Relaxed crystal structures

Cs2ZnSiS4 (C2), relaxed in r2SCAN:
{"group": "C2", "cell": {"a": 7.433, "b": 12.304, "c": 5.836, "beta": 112.67}, "sites": [["Cs", "2a", 0, 0.357, 0], ["Cs", "2b", 0, 0.6481, 0.5], ["Zn", "2a", 0, 0.0005, 0], ["Si", "2b", 0, 0.0059, 0.5], ["S", "4c", 0.1736, 0.1017, 0.8128], ["S", "4c", 0.1762, 0.907, 0.3672]]}

Cs2PbZnO4 (I-4), relaxed in r2SCAN:
{"group": "I-4", "cell": {"a": 6.303, "c": 8.138}, "sites": [["Cs", "2b", 0, 0, 0.5], ["Cs", "2d", 0, 0.5, 0.75], ["Zn", "2a", 0, 0, 0], ["Pb", "2c", 0, 0.5, 0.25], ["O", "8g", 0.1202, 0.245, 0.1164]]}

Zn2MnAlO4(OH)6 (P31m), relaxed in r2SCAN:
{"group": "P31m", "cell": {"a": 5.309, "c": 9.231}, "sites": [["Al", "1a", 0, 0, -0.0014], ["Zn", "2b", "1/3", "2/3", 0.0042], ["O", "3c", 0.3033, 0, 0.1111], ["O", "3c", 0.6917, 0, 0.895], ["H", "3c", 0.277, 0, 0.2149], ["H", "3c", 0.6863, 0, 0.7893], ["Mn", "1a", 0, 0, 0.5375], ["O", "1a", 0, 0, 0.3628], ["O", "3c", 0.7185, 0, 0.5967]]}

Zn5MnO5(OH)6F (P3m1), relaxed in r2SCAN:
{"group": "P3m1", "cell": {"a": 6.368, "c": 7.048}, "sites": [["Zn", "3d", 0.4866, 0.5134, 0], ["Zn", "1a", 0, 0, 0.2572], ["Zn", "1a", 0, 0, 0.8086], ["F", "1a", 0, 0, 0.5335], ["O", "3d", 0.1704, 0.8296, 0.1871], ["O", "3d", 0.8265, 0.1735, 0.8681], ["H", "3d", 0.2088, 0.7912, 0.3104], ["H", "3d", 0.7955, 0.2045, 0.7396], ["O", "1b", "1/3", "2/3", 0.8726], ["O", "1c", "2/3", "1/3", 0.1796], ["Mn", "1c", "2/3", "1/3", 0.4127], ["O", "3d", 0.5312, 0.4688, 0.4905]]}

Cs4Zn3CrO8 (P-4), relaxed in r2SCAN:
{"group": "P-4", "cell": {"a": 6.203, "c": 7.863}, "sites": [["Cr", "1a", 0, 0, 0], ["Zn", "1d", 0.5, 0.5, 0.5], ["Zn", "2g", 0, 0.5, 0.3005], ["Cs", "1b", 0, 0, 0.5], ["Cs", "1c", 0.5, 0.5, 0], ["Cs", "2g", 0, 0.5, 0.7407], ["O", "4h", 0.0843, 0.2019, 0.1193], ["O", "4h", 0.262, 0.6049, 0.3537]]}

Li12Zn7CrSi4O24 (Pm), relaxed in r2SCAN:
{"group": "Pm", "cell": {"a": 16.181, "b": 6.193, "c": 4.995, "beta": 89.99}, "sites": [["Cr", "1a", 0.0062, 0, 0.0001], ["Si", "1a", 0.3333, 0, -0.0015], ["Zn", "1a", 0.6623, 0, -0.0134], ["Si", "1b", 0.2216, 0.5, 0.5022], ["Si", "1b", 0.5493, 0.5, 0.496], ["Si", "1b", 0.8935, 0.5, 0.5037], ["Li", "1b", -0.0055, 0.5, 0.0058], ["Zn", "1b", 0.3333, 0.5, -0.0033], ["Zn", "1b", 0.661, 0.5, -0.0157], ["Zn", "1a", 0.2253, 0, 0.5001], ["Zn", "1a", 0.5525, 0, 0.5023], ["Li", "1a", 0.8867, 0, 0.4777], ["Li", "2c", 0.1743, 0.2532, 0.0014], ["Li", "2c", 0.4979, 0.2468, -0.0115], ["Li", "2c", 0.8349, 0.2767, 0.0006], ["Li", "2c", 0.057, 0.2713, 0.4831], ["Li", "2c", 0.3894, 0.2491, 0.4916], ["Zn", "2c", 0.727, 0.252, 0.5051], ["O", "1a", 0.0074, 0, 0.3308], ["O", "2c", 0.0543, 0.2175, 0.8902], ["O", "1a", 0.9111, 0, 0.8935], ["O", "1a", 0.3336, 0, 0.3267], ["O", "2c", 0.378, 0.2198, 0.8876], ["O", "1a", 0.2358, 0, 0.8955], ["O", "1a", 0.6697, 0, 0.3823], ["O", "2c", 0.7271, 0.2541, 0.89], ["O", "1a", 0.55, 0, 0.8829], ["O", "1b", 0.22, 0.5, 0.8298], ["O", "2c", 0.1727, 0.2819, 0.395], ["O", "1b", 0.3167, 0.5, 0.3919], ["O", "1b", 0.5498, 0.5, 0.8223], ["O", "2c", 0.5034, 0.2845, 0.3811], ["O", "1b", 0.6483, 0.5, 0.39], ["O", "1b", 0.8954, 0.5, 0.8275], ["O", "2c", 0.8443, 0.2834, 0.3913], ["O", "1b", 0.9878, 0.5, 0.3854]]}
